Relaxed point defects in CaAgAsO4 (Cmcm)

Each is one defect in a periodic cell, named by the atoms that it adds and removes. Nearby atoms may have rearranged, and its site needn't be the most stable one. Unless it was free, the lattice is the bulk crystal's, which may come from another functional.

O in place of one As atom (Ag12As11Ca12O49, charge -3, atomic moments summing to 1.9 μB), loosely relaxed in r2SCAN:
84
Lattice="8.7516 -4.7065 0 0 9.4131 7.0672 0 -9.4131 7.0672" pbc="T T T"
O 5.827 -2.514 0.476
Ag 8.739 -3.021 1.332
As 0.007 -1.495 1.552
O 7.38 -5.194 1.722
O 1.356 -0.459 1.736
As 5.777 -1.465 1.811
O 4.431 -0.422 1.775
Ag 2.941 -2.975 1.912
O 8.749 -7.371 2.782
O 5.657 -2.434 3.198
O 2.892 2.309 3.265
Ca 5.864 -4.709 3.518
O 8.602 -2.757 3.528
Ca 2.912 0.038 3.526
Ca 0.066 -4.86 3.625
Ca 8.686 -0.401 3.756
O 2.731 -2.224 4.02
O 5.967 -6.97 4.079
Ag 8.719 -6.438 4.796
O 4.238 -4.338 5.142
As 8.711 -3.359 5.103
As 2.911 -3.268 5.346
Ag 5.734 -1.739 5.347
O 1.342 0.355 5.255
O 4.4 0.434 5.31
O 7.285 -8.969 5.44
O 1.547 -4.308 5.412
O 7.324 -4.322 5.37
O 7.102 0.342 5.437
As 5.787 1.44 5.399
Ag 2.873 2.968 5.412
O 1.547 5.147 5.382
O 4.604 -9.009 5.493
As 5.928 -7.923 5.482
Ag 2.91 -6.434 5.506
O 0.079 2.716 6.075
O 8.728 -11.513 6.379
O 3.157 -2.376 6.735
O 5.759 -6.927 6.813
O 5.773 2.362 6.816
O 2.927 7.123 6.838
O 8.591 -6.997 6.933
Ca 5.848 4.648 7.033
Ca 2.936 -9.426 7.096
Ca 5.647 -4.592 7.111
Ca 2.885 -0.073 7.115
O 8.75 2.397 7.149
Ca 0.009 4.728 7.146
Ca 0.022 -4.602 7.262
O 6.02 -2.348 7.487
O 2.946 2.289 7.541
O 2.791 -7.204 7.615
O 0.676 -1.387 7.554
O 4.643 -0.315 8.797
O 4.324 4.358 8.793
O 7.191 -9.954 8.896
Ag 6.815 -7.225 8.871
As 2.827 -6.138 8.941
O 4.103 -5.05 8.86
O 6.83 -4.851 8.865
As 5.946 -1.413 8.878
O 7.334 -0.408 8.933
As 2.977 3.285 8.895
O 1.594 4.297 8.897
O 1.386 -5.251 8.962
Ag 8.729 -4.277 8.964
Ag 5.917 1.742 8.982
O 1.979 0.132 9.07
Ag 1.488 -1.965 9.514
O 8.575 -7.785 10.081
O 5.798 -2.303 10.304
O 3.152 2.474 10.363
Ca 5.635 -4.619 10.6
Ca 3.293 0.17 10.701
O 0.047 2.245 10.761
O 5.829 -6.892 11.18
O 2.955 -2.15 11.194
Ag 8.519 -6.5 11.876
As 0.055 1.417 12.223
O 7.444 -4.327 12.376
O 1.455 0.456 12.397
O 4.248 -4.257 12.474
As 2.887 -3.219 12.501
Ag 5.968 -1.745 12.48

O in place of one As atom (Ag12As11Ca12O49, charge -5), loosely relaxed in r2SCAN:
84
Lattice="8.7516 -4.7065 0 0 9.4131 7.0672 0 -9.4131 7.0672" pbc="T T T"
Ag 2.86 -2.982 1.576
As 5.747 -1.495 1.742
O 7.348 -5.174 1.807
O 4.337 -0.541 1.776
O 1.331 -0.433 1.787
As 8.731 -6.184 1.933
Ag 8.66 -3.009 2.027
O 5.823 -2.529 3.086
O 2.841 2.094 3.096
O 0.001 -2.318 3.385
Ca 5.805 -4.809 3.591
Ca 2.891 -0.108 3.581
O 5.859 -7.127 3.693
O 2.898 -2.4 3.725
O 8.692 -2.174 4.063
As 5.789 -7.993 5.146
O 7.107 -9.092 5.177
O 4.4 -9.007 5.243
O 1.551 -4.374 5.168
O 4.241 -4.295 5.241
As 2.863 -3.272 5.176
Ag 5.718 -1.789 5.244
As 5.834 1.409 5.19
Ag 2.928 2.902 5.19
O 7.336 -4.293 5.297
O 7.093 0.238 5.259
O 1.311 0.399 5.273
O 4.423 0.427 5.311
O 1.591 4.942 5.267
Ag 2.879 -6.461 5.374
As 8.703 -3.263 5.357
Ag 8.74 -6.42 5.935
O 5.806 -6.875 6.378
O 2.897 -2.15 6.406
O 5.995 2.424 6.546
O 2.781 7.15 6.54
O 8.745 -2.326 6.744
O 8.689 -12.023 6.907
Ca 8.634 -9.713 6.904
Ca 2.89 -9.442 7.047
Ca 8.728 -0.095 6.989
Ca 5.679 -4.708 7.129
Ca 2.908 0.08 7.107
Ca 5.823 4.654 7.08
O 5.687 -11.909 7.439
O 5.664 -2.369 7.431
O 3.244 2.456 7.404
O 2.956 -7.239 7.451
O 0.322 -3.105 7.59
O 8.744 2.124 7.713
Ag 7.987 -6.32 8.606
Ag 5.775 1.707 8.623
O 7.104 -9.914 8.736
O 1.592 -0.71 8.706
As 2.829 -6.271 8.835
O 1.342 -5.463 8.805
As 5.804 -1.449 8.833
O 7.227 -0.468 8.778
O 1.722 0.806 8.825
As 2.984 3.308 8.841
O 1.541 4.244 8.781
O 4.069 -5.128 8.882
O 6.873 -4.598 8.87
Ag 2.067 -2.963 8.938
O 4.517 -0.326 8.879
O 4.284 4.448 8.876
Ag 8.426 -3.118 9.083
O 5.825 -2.372 10.238
O 3.08 2.434 10.274
Ca 8.615 -9.249 10.449
Ca 2.787 -0.062 10.529
Ca 8.726 0.038 10.532
Ca 5.707 -4.77 10.602
O 0.12 -2.439 10.63
O 5.728 -7.07 10.891
O 3.104 -2.412 10.92
O 8.743 -2.105 11.326
As 2.879 -3.339 12.296
O 7.301 -4.317 12.355
Ag 5.695 -1.77 12.38
O 1.35 0.388 12.367
O 4.259 -4.346 12.482
As 8.699 -3.353 12.462
Ag 0.01 -1.975 12.62

O in place of one As atom (Ag12As11Ca12O49, charge -2, atomic moments summing to 2.8 μB), loosely relaxed in r2SCAN:
84
Lattice="8.7516 -4.7065 0 0 9.4131 7.0672 0 -9.4131 7.0672" pbc="T T T"
Ag 8.72 -3.019 1.319
As 0.005 -1.486 1.565
O 7.378 -5.186 1.72
O 1.35 -0.444 1.749
Ag 2.918 -2.947 1.846
As 5.783 -1.378 1.826
O 4.407 -0.385 1.771
O 8.732 -7.37 2.789
O 5.765 -2.305 3.241
O 2.892 2.349 3.241
Ca 5.879 -4.634 3.503
O 8.637 -2.736 3.516
Ca 2.914 0.065 3.539
Ca 8.659 -0.381 3.763
O 2.78 -2.223 3.973
O 5.963 -6.905 4.15
Ag 8.731 -6.42 4.792
As 8.72 -3.34 5.095
O 4.269 -4.318 5.156
As 2.934 -3.248 5.315
O 1.34 0.359 5.269
O 4.401 0.44 5.335
O 7.287 -8.977 5.41
O 1.572 -4.296 5.365
O 7.335 -4.306 5.37
O 7.101 0.348 5.448
As 5.787 1.448 5.435
Ag 2.856 2.976 5.406
O 1.527 5.177 5.36
O 4.594 -9.005 5.472
As 5.93 -7.938 5.493
Ag 2.929 -6.428 5.465
Ag 5.732 -1.731 5.462
O 0.077 2.74 6.059
O 8.729 -11.538 6.344
O 3.146 -2.339 6.7
O 2.963 7.17 6.775
O 8.622 -7.053 6.93
O 5.78 -7.016 6.893
O 5.791 2.36 6.861
Ca 5.838 4.664 7.043
Ca 2.914 -9.382 7.1
Ca 5.659 -4.668 7.092
Ca 2.9 -0.045 7.117
Ca 0.067 -4.684 7.162
Ca 0.006 4.738 7.15
O 0.027 7.106 7.166
O 2.959 2.301 7.538
O 5.898 -11.877 7.593
O 2.748 -7.135 7.587
O 6.053 -2.467 7.576
O 0.673 -1.433 7.555
O 4.085 -4.999 8.833
O 4.627 -0.376 8.821
O 4.322 4.386 8.807
O 7.141 -9.747 8.852
Ag 6.864 -7.373 8.861
As 2.805 -6.087 8.928
O 6.831 -5.209 8.883
As 5.947 -1.45 8.912
O 7.314 -0.419 8.931
As 2.984 3.299 8.89
O 1.598 4.305 8.89
O 1.367 -5.179 8.969
Ag 8.66 -4.381 9.035
Ag 5.907 1.731 9.046
O 1.923 0.121 9.06
Ag 1.548 -2.067 9.418
O 8.499 -7.686 10.156
O 5.847 -2.362 10.33
O 3.158 2.459 10.344
Ca 5.599 -4.662 10.608
Ca 3.249 0.156 10.703
O 0.048 2.202 10.715
Ca 0.071 4.535 10.666
O 2.944 -2.18 11.122
O 5.812 -6.892 11.21
Ag 8.541 -6.474 11.959
As 0.036 1.392 12.189
O 7.405 -4.32 12.357
O 1.423 0.416 12.384
O 4.236 -4.259 12.466
As 2.883 -3.21 12.465
Ag 5.929 -1.758 12.496

O in place of one As atom (Ag12As11Ca12O49, charge -4, atomic moments summing to 0.9 μB), loosely relaxed in r2SCAN:
84
Lattice="8.7516 -4.7065 0 0 9.4131 7.0672 0 -9.4131 7.0672" pbc="T T T"
Ag 2.862 -2.961 1.588
As 5.756 -1.48 1.733
O 7.35 -5.174 1.779
O 4.352 -0.52 1.774
O 1.335 -0.434 1.774
As 8.733 -6.19 1.859
Ag 8.666 -3.033 2.022
O 5.836 -2.501 3.087
O 2.835 2.123 3.101
O 8.748 -7.073 3.288
Ca 5.826 -4.772 3.576
Ca 2.898 -0.095 3.573
O 5.858 -7.068 3.796
O 2.909 -2.387 3.751
O 8.68 -2.222 4.067
O 7.129 -9.091 5.199
As 5.823 -7.977 5.223
O 1.56 -4.37 5.191
O 4.256 -4.309 5.247
As 2.882 -3.279 5.187
As 5.81 1.413 5.242
Ag 2.875 2.918 5.201
O 4.421 -8.973 5.286
Ag 2.896 -6.472 5.348
O 7.352 -4.342 5.343
Ag 5.728 -1.779 5.253
O 7.103 0.276 5.278
O 1.314 0.378 5.289
O 4.42 0.404 5.325
O 1.528 5.018 5.255
As 8.704 -3.287 5.378
Ag 0.016 -1.73 5.852
O 2.926 -2.178 6.442
O 5.908 -6.908 6.504
O 2.781 7.171 6.543
O 5.964 2.398 6.619
O 8.748 -2.327 6.749
O 8.71 -12.031 6.902
Ca 8.648 -9.731 6.914
Ca 8.722 -0.079 7.007
Ca 2.89 -9.424 7.054
Ca 5.657 -4.704 7.142
Ca 2.899 0.082 7.118
Ca 5.797 4.653 7.076
O 5.692 -11.899 7.433
O 2.971 -7.205 7.446
O 5.704 -2.384 7.441
O 3.199 2.461 7.398
O 0.35 -3.062 7.543
O 8.751 2.172 7.598
Ag 8.038 -6.41 8.609
O 7.124 -9.909 8.729
O 1.582 -0.739 8.722
Ag 5.783 1.732 8.728
As 2.828 -6.251 8.835
O 1.344 -5.433 8.805
Ag 2.234 -2.991 8.799
As 5.808 -1.443 8.835
O 7.23 -0.467 8.8
O 1.671 0.764 8.835
As 2.972 3.321 8.835
O 1.536 4.266 8.788
O 4.055 -5.087 8.887
O 6.931 -4.732 8.89
O 4.52 -0.326 8.865
O 4.278 4.45 8.878
Ag 8.379 -3.096 9.067
O 5.802 -2.391 10.227
O 3.067 2.421 10.252
Ca 8.615 -9.346 10.473
O 8.741 -7.211 10.467
Ca 2.814 -0.033 10.526
Ca 8.74 0.023 10.545
Ca 5.682 -4.754 10.61
O 3.019 -2.387 10.913
O 5.697 -7.021 10.973
O 8.732 -2.131 11.316
As 2.858 -3.312 12.298
O 7.3 -4.338 12.357
Ag 5.71 -1.76 12.37
O 1.331 0.344 12.354
Ag 8.676 -6.599 12.466
O 4.221 -4.341 12.465
As 8.699 -3.368 12.462

Ag in place of one O atom (Ag13As12Ca12O47, charge +1), loosely relaxed in r2SCAN:
84
Lattice="8.7516 -4.7065 0 0 9.4131 7.0672 0 -9.4131 7.0672" pbc="T T T"
Ag 2.907 -2.98 1.688
O 7.422 -5.163 1.845
As 5.892 -1.478 1.849
O 1.375 -0.46 1.838
O 4.542 -0.429 1.801
As 0.024 -1.526 1.994
Ag 0.014 2.584 3.06
O 5.917 -2.474 3.214
O 2.881 2.222 3.214
O 0.021 -2.395 3.42
Ca 5.819 -4.773 3.593
Ca 2.95 -0.073 3.596
O 5.818 -7.055 3.889
O 2.989 -2.349 3.875
As 8.747 -3.411 5.114
O 7.258 0.456 5.221
As 5.853 1.443 5.235
O 4.477 -9.047 5.322
O 7.216 -9.009 5.339
As 5.837 -8 5.28
O 1.532 -4.302 5.312
O 4.263 -4.34 5.335
As 2.912 -3.291 5.269
O 1.368 0.246 5.35
O 4.522 0.377 5.314
O 1.501 5.147 5.258
Ag 2.922 -6.471 5.373
O 7.392 -4.475 5.373
Ag 6.004 -1.761 5.371
Ag 2.711 2.936 5.367
Ag 0.019 -1.784 5.724
O 0.018 -6.79 6.293
O 0.006 2.427 6.418
O 5.829 -6.982 6.636
O 2.858 -2.26 6.612
O 5.905 2.473 6.574
O 2.923 7.161 6.584
Ca 8.743 -0.071 7.031
Ca 2.965 -9.436 7.085
Ca 0.007 -4.687 7.095
Ca 5.8 -4.702 7.073
Ca 2.948 0.014 7.065
Ca 5.761 4.692 7.069
O 5.935 -11.879 7.544
O 2.829 -7.186 7.55
O 5.814 -2.443 7.515
O 2.952 2.274 7.513
O 0.023 6.816 7.75
Ag 8.672 -12.935 7.89
O 8.74 -7.288 8.004
Ag 0.004 1.836 8.512
Ag 3.001 -2.93 8.734
Ag 5.821 1.739 8.748
Ag 5.789 -7.653 8.755
O 7.343 -4.988 8.798
O 4.469 -0.394 8.844
O 7.193 -0.397 8.837
O 1.384 -0.283 8.8
O 1.567 4.313 8.834
As 2.863 -6.194 8.916
O 4.182 -5.111 8.868
As 5.832 -1.434 8.874
As 2.927 3.27 8.879
O 4.297 4.307 8.857
O 7.314 -9.916 8.964
As 8.74 -5.931 9.03
O 1.414 -5.257 8.975
O 5.787 -2.41 10.25
O 2.94 2.299 10.256
Ca 0.019 -3.998 10.527
O 8.72 -6.508 10.613
Ca 5.808 -4.71 10.596
Ca 2.938 -0.004 10.596
Ca 8.75 -0.014 10.608
O 8.749 -2.359 10.673
O 5.817 -7.029 10.899
O 2.87 -2.339 10.903
As 0.004 1.477 12.099
O 7.37 -4.222 12.315
As 2.903 -3.278 12.306
O 1.371 0.463 12.316
O 4.246 -4.335 12.356
Ag 5.839 -1.763 12.431
Ag 8.736 -6.257 12.883

Ag in place of one O atom (Ag13As12Ca12O47, charge -1), loosely relaxed in r2SCAN:
84
Lattice="8.7516 -4.7065 0 0 9.4131 7.0672 0 -9.4131 7.0672" pbc="T T T"
As 5.81 -1.411 1.801
Ag 2.901 -2.951 1.924
O 1.422 -0.652 1.89
O 4.411 -0.426 1.854
As 8.74 -6.284 1.994
O 7.336 -5.302 2.001
Ag 8.464 -2.826 2.75
O 5.857 -2.491 3.112
O 0.041 -2.573 3.356
O 2.798 2.363 3.352
Ca 2.872 0.036 3.61
Ca 5.795 -4.797 3.685
O 5.746 -7.096 3.836
O 3.034 -2.202 4.093
As 8.726 -3.413 5.047
As 5.771 -7.957 5.277
Ag 5.901 -1.725 5.26
O 7.198 0.451 5.333
As 5.827 1.482 5.252
O 1.542 5.143 5.271
O 4.413 -9.009 5.37
O 7.15 -8.947 5.39
O 4.278 -4.282 5.423
O 1.55 -4.22 5.404
As 2.929 -3.223 5.428
O 1.347 0.268 5.421
O 4.473 0.442 5.361
O 8.751 -11.136 5.505
Ag 2.895 -6.397 5.544
O 7.383 -4.445 5.51
Ag 2.815 2.984 5.545
Ag 8.731 -6.532 5.596
O 0.072 2.569 6.221
O 5.842 2.605 6.517
O 5.72 -6.855 6.559
O 2.924 -2.273 6.822
O 2.787 7.109 6.765
Ca 2.903 -9.475 7.126
Ca 8.689 -9.499 7.133
Ca 2.926 -0.012 7.103
Ca 0.008 4.673 7.095
Ca 5.802 -4.655 7.182
Ca 5.953 4.82 7.181
O 5.813 -11.712 7.433
Ag 0.31 -7.907 7.431
O 5.899 -2.356 7.436
O 2.886 -7.206 7.678
O 8.622 2.144 7.679
O 2.953 2.215 7.672
O 8.684 -7.319 7.848
Ag 0.009 1.621 8.127
Ag 5.733 -7.65 8.67
Ag 5.897 1.753 8.664
As 5.85 -1.425 8.845
O 1.373 -0.419 8.845
O 4.231 -5.142 8.93
O 7.345 -5.126 8.9
O 1.534 -5.027 8.924
O 4.499 -0.368 8.854
O 7.217 -0.404 8.909
O 1.567 4.328 8.862
O 4.306 4.336 8.895
O 7.122 -9.721 8.954
As 2.835 -6.138 8.999
As 8.736 -6.106 9.026
Ag 2.934 -2.939 8.978
As 2.935 3.306 8.966
O 8.717 -2.687 10.213
O 5.752 -2.487 10.153
O 2.896 2.417 10.395
O 0.041 -2.143 10.544
Ca 8.723 -9.104 10.597
Ca 2.951 0.081 10.587
Ca 5.756 -4.762 10.659
Ca 0.018 4.506 10.715
O 5.824 -7.075 10.87
O 2.99 -2.192 11.117
As 8.715 -3.234 11.791
O 7.353 -4.177 12.239
Ag 5.809 -1.708 12.288
O 1.334 0.526 12.254
As 2.912 -3.243 12.438
O 4.278 -4.276 12.487
Ag 8.742 -6.257 12.78

Ag in place of one O atom (Ag13As12Ca12O47, charge -3), relaxed in r2SCAN:
84
Lattice="8.7516 -4.7065 0 0 9.4131 7.0672 0 -9.4131 7.0672" pbc="T T T"
As 6.013 -1.464 1.822
O 1.447 -0.557 1.763
O 4.515 -0.497 1.801
O 7.405 -5.25 1.947
As 0.04 -1.528 1.89
O 5.181 -3.096 2.008
Ag 2.913 -3.042 2.018
O 0.179 -2.558 3.223
Ag 7.719 -2.477 3.221
O 2.798 2.417 3.448
Ca 2.999 0.066 3.519
Ca 5.721 -4.756 3.575
O 5.788 -7.055 3.778
O 3.105 -2.115 4.215
Ag 5.879 -1.636 4.971
As 8.745 -3.418 5.149
As 5.801 -7.934 5.207
O 4.449 -8.993 5.277
O 7.199 -8.916 5.255
O 1.426 0.291 5.302
As 5.844 1.592 5.308
O 1.552 5.117 5.269
O 4.247 -4.356 5.388
O 1.52 -4.192 5.352
Ag 0.044 -1.838 5.413
O 4.529 0.488 5.378
O 7.27 0.648 5.421
As 2.934 -3.247 5.451
Ag 2.921 -6.417 5.627
O 7.488 -4.562 5.585
Ag 2.901 2.964 5.663
O 0.424 -6.702 6.056
O 0.177 2.464 6.418
O 5.705 -6.847 6.497
O 5.762 2.736 6.552
O 2.872 7.057 6.78
O 2.98 -2.39 6.903
Ca 2.924 -0.113 7.023
Ca 3.052 -9.535 7.105
Ca 8.477 -9.505 7.146
Ca 5.828 -4.64 7.146
Ca 0.03 4.646 7.08
O 6.422 -11.236 7.198
O 5.931 -2.303 7.302
Ca 5.879 5.102 7.277
O 0.002 -2.509 7.633
O 8.67 2.16 7.605
O 2.766 2.028 7.723
O 2.925 -7.3 7.802
Ag 0.382 -7.696 8.193
Ag 0.001 1.702 8.445
Ag 5.924 1.778 8.616
Ag 5.612 -7.667 8.663
As 5.857 -1.427 8.743
O 1.381 -0.398 8.809
O 4.51 -0.366 8.794
O 7.111 -9.325 8.922
O 7.37 -5.102 8.892
O 1.554 -5.045 8.901
As 0.001 -1.408 8.906
O 7.232 -0.412 8.889
O 4.355 3.929 8.873
O 1.602 4.294 8.868
O 4.281 -5.171 8.955
Ag 2.909 -2.998 9.046
As 2.877 3.14 8.993
As 2.863 -6.143 9.059
O 5.718 -2.51 10.042
O 0.079 -2.207 10.391
Ca 2.95 0.022 10.545
O 2.739 2.315 10.457
Ca 8.655 -9.12 10.578
O 8.585 -2.532 10.6
Ca 5.86 -4.728 10.701
Ca 0.051 4.564 10.684
O 5.824 -6.986 10.917
O 3.001 -2.204 11.134
As 0.071 1.423 12.091
Ag 5.826 -1.733 12.151
O 1.378 0.321 12.244
As 2.923 -3.273 12.442
O 4.3 -4.291 12.46
O 7.419 -4.201 12.457
Ag 8.733 -6.371 12.631

Ag in place of one O atom (Ag13As12Ca12O47, charge -2, atomic moments summing to 0.6 μB), loosely relaxed in r2SCAN:
84
Lattice="8.7516 -4.7065 0 0 9.4131 7.0672 0 -9.4131 7.0672" pbc="T T T"
O 1.439 -0.544 1.761
O 7.428 -5.176 1.883
As 0.024 -1.518 1.851
As 6.032 -1.422 1.854
O 4.543 -0.434 1.871
Ag 3.091 -3.022 1.954
O 5.239 -2.906 2.696
O 0.083 -2.507 3.211
Ag 7.735 -2.375 3.325
O 2.773 2.37 3.317
Ca 2.973 0.044 3.539
Ca 5.788 -4.881 3.646
O 5.796 -7.169 3.735
O 2.909 -2.126 4.21
Ag 5.668 -1.736 4.973
As 5.839 -7.995 5.198
As 0.007 1.341 5.234
O 1.535 5.096 5.208
O 4.487 -9.046 5.3
O 7.235 -8.978 5.253
O 1.549 -4.308 5.308
O 7.262 0.565 5.31
As 5.849 1.53 5.265
O 4.262 -4.321 5.386
As 2.904 -3.275 5.433
Ag 0.065 -1.782 5.371
O 1.422 0.325 5.353
O 4.523 0.439 5.353
Ag 2.911 -6.464 5.496
O 7.455 -4.516 5.518
Ag 2.877 2.943 5.513
O 5.761 -6.857 6.441
O 0.185 -6.799 6.373
O 5.815 2.646 6.538
O 0.101 2.414 6.581
O 2.806 7.032 6.77
O 2.897 -2.413 6.885
Ca 0.022 4.648 7.022
Ca 3.102 -9.551 7.126
Ca 8.702 -9.348 7.062
Ca 5.839 -4.653 7.136
Ca 2.936 -0.104 7.05
O 6 -11.563 7.334
O 5.851 -2.334 7.326
Ca 5.855 4.955 7.255
O 0.014 -2.392 7.596
O 2.875 2.112 7.606
O 8.669 2.167 7.576
O 2.93 -7.243 7.668
Ag 0.431 -7.817 8.361
Ag 5.643 -7.638 8.649
Ag 5.889 1.733 8.59
O 7.136 -9.347 8.652
Ag 0.023 1.789 8.653
O 1.573 -5.037 8.839
As 5.853 -1.439 8.755
O 4.497 -0.39 8.826
O 7.228 -0.417 8.827
O 1.396 -0.322 8.832
O 4.364 4.061 8.847
O 1.622 4.316 8.809
O 4.296 -5.159 8.927
O 7.374 -5.034 8.884
As 0.012 -1.322 8.891
As 2.917 3.188 8.906
As 2.885 -6.134 8.963
Ag 2.996 -2.968 9.033
O 5.792 -2.489 10.085
O 2.816 2.315 10.348
O 0.065 -2.161 10.355
Ca 8.66 -9.079 10.459
Ca 2.954 0.03 10.589
Ca 0.047 4.637 10.594
Ca 5.858 -4.73 10.694
O 8.677 -2.395 10.796
O 5.789 -6.999 10.902
O 2.986 -2.216 11.127
Ag 5.884 -1.766 12.235
As 0.05 1.444 12.237
O 1.412 0.405 12.344
O 7.422 -4.264 12.438
As 2.904 -3.293 12.428
O 4.283 -4.308 12.452
Ag 0.034 -1.681 12.589

Ca in place of one O atom (Ag12As12Ca13O47, charge +2), loosely relaxed in r2SCAN:
84
Lattice="8.7516 -4.7065 0 0 9.4131 7.0672 0 -9.4131 7.0672" pbc="T T T"
Ag 2.864 -2.961 1.644
Ag 0.083 1.894 1.633
O 7.441 -4.976 1.712
As 0.023 -1.343 1.782
O 4.38 -0.394 1.832
O 1.366 -0.271 1.801
As 5.732 -1.419 2.02
O 8.721 -7.019 3.168
O 3.279 2.217 3.185
O 5.756 -2.475 3.309
Ca 5.955 -4.714 3.486
Ca 2.869 0.05 3.599
O 5.653 -6.916 3.824
O 3.06 -2.203 3.816
Ca 8.701 -0.038 3.76
O 0.12 2.331 3.907
O 6.971 -9.132 4.864
O 1.756 -4.368 4.9
As 5.698 -8.011 5.078
As 3.081 -3.28 5.088
O 4.289 -8.967 5.234
Ag 3.155 -6.507 5.191
O 4.415 -4.339 5.248
O 7.455 -4.415 5.289
O 4.529 0.431 5.329
As 0.042 1.363 5.303
Ag 3.039 2.956 5.328
Ag 0.085 -1.852 5.449
O 1.389 0.304 5.38
As 5.895 1.467 5.405
O 1.602 5.126 5.372
Ag 5.905 -1.74 5.454
O 7.221 0.379 5.468
O 8.749 -11.19 6.53
O 6.002 -7.285 6.598
O 2.797 -2.529 6.598
O 8.727 -2.308 6.637
O 5.86 2.498 6.742
Ca 1.511 -4.775 7.05
Ca 7.267 -9.366 7.085
Ca 2.869 -9.24 7.14
Ca 5.923 -4.846 7.051
Ca 2.987 -0.077 7.062
Ca 0.061 4.715 7.109
Ca 5.834 4.801 7.108
O 2.924 2.229 7.445
O 5.802 -2.552 7.531
O 0.092 7.048 7.502
O 6.034 -11.596 7.591
O 2.747 -6.741 7.574
O 0.072 -2.97 7.63
O 7.443 -5.434 8.736
O 1.398 -0.669 8.688
As 0.066 -1.728 8.843
O 7.205 -0.423 8.756
Ag 0.084 1.63 8.774
Ag 5.825 1.701 8.794
As 2.942 3.246 8.797
O 1.597 4.308 8.783
O 4.292 4.304 8.836
O 4.501 -5.162 8.916
Ag 3.344 -3.013 8.859
As 5.876 -1.483 8.85
O 4.466 -0.496 8.869
Ag 5.489 -7.591 9.028
As 2.928 -5.93 9.16
O 7.038 -9.724 9.28
O 2.865 2.207 10.126
O 5.916 -2.461 10.221
O 0.143 -2.524 10.32
Ca 0.01 4.751 10.474
Ca 6.023 -4.709 10.645
Ca 2.755 -0.043 10.566
O 0.013 2.472 10.883
O 2.943 -2.3 10.961
O 6.093 -6.932 11.145
Ag 5.484 -1.779 12.342
O 4.333 -4.258 12.371
As 2.948 -3.241 12.365
As 8.744 -3.011 12.37
Ag 0 -1.627 12.418
O 7.389 -4.034 12.517
O 1.348 0.661 12.501
O 3.013 -2.146 13.666

Ca in place of one Ag atom (Ag11As12Ca13O48, charge +1), loosely relaxed in r2SCAN:
84
Lattice="8.7516 -4.7065 0 0 9.4131 7.0672 0 -9.4131 7.0672" pbc="T T T"
O 7.448 -4.933 1.763
Ag 2.916 -2.968 1.754
As 5.856 -1.479 1.762
As 0.013 -1.349 1.764
O 4.539 -0.393 1.763
O 1.328 -0.223 1.763
Ca 0.001 1.827 1.761
O 5.882 -2.481 3.122
O 0.017 -2.338 3.126
O 2.885 2.223 3.118
Ca 5.799 -4.74 3.547
Ca 2.959 -0.029 3.554
Ca 0.009 4.749 3.576
O 5.845 -6.997 3.929
O 2.958 -2.297 3.913
O 0.005 2.42 3.95
O 4.478 -9.036 5.284
O 7.206 -9.013 5.291
As 5.833 -7.988 5.295
Ag 2.907 -6.478 5.3
O 1.547 -4.308 5.262
O 4.275 -4.332 5.308
O 7.384 -4.297 5.31
As 2.92 -3.285 5.285
Ag 5.844 -1.77 5.295
Ag 0.001 -1.732 5.32
O 1.369 0.41 5.304
O 4.478 0.378 5.309
O 7.205 0.399 5.299
As 0 1.444 5.33
As 5.834 1.425 5.296
Ag 2.905 2.934 5.288
O 1.546 5.104 5.326
O 0.004 -6.991 6.64
O 2.892 -2.291 6.65
O 5.816 -7.001 6.668
O 8.749 -2.252 6.679
O 5.846 2.418 6.661
O 2.957 7.121 6.663
Ca 2.958 -9.442 7.038
Ca 0.01 -4.666 7.014
Ca 5.799 4.673 7.041
Ca 5.829 -4.706 7.064
Ca 2.915 -0.003 7.07
Ca 8.743 0.033 7.082
O 5.88 -11.896 7.472
O 2.883 -7.19 7.472
O 8.734 -7.135 7.476
O 5.823 -2.436 7.468
O 2.915 2.275 7.462
O 0.021 7.068 7.475
O 7.331 -10.011 8.828
Ag 5.875 -7.652 8.829
As 2.908 -6.184 8.828
As 8.738 -6.128 8.832
O 1.429 -5.31 8.83
O 4.217 -5.092 8.827
O 7.366 -5.104 8.828
Ag 2.907 -2.937 8.82
Ag 8.747 -2.934 8.828
As 5.828 -1.437 8.829
O 1.357 -0.399 8.829
O 4.458 -0.406 8.829
O 7.184 -0.384 8.827
Ag 5.802 1.746 8.828
As 2.91 3.266 8.828
O 1.558 4.324 8.828
O 4.286 4.295 8.828
O 8.729 -7.128 10.193
O 5.824 -2.432 10.193
O 2.913 2.273 10.193
Ca 5.83 -4.706 10.593
Ca 2.916 -0.006 10.589
Ca 8.743 0.033 10.574
O 5.815 -7.003 10.989
O 2.894 -2.299 10.993
O -0.001 2.451 10.979
O 4.275 -4.333 12.347
O 7.384 -4.296 12.349
As 0.002 1.444 12.329
Ag 8.75 -6.44 12.35
As 2.92 -3.286 12.362
Ag 5.846 -1.77 12.366
O 1.369 0.409 12.356
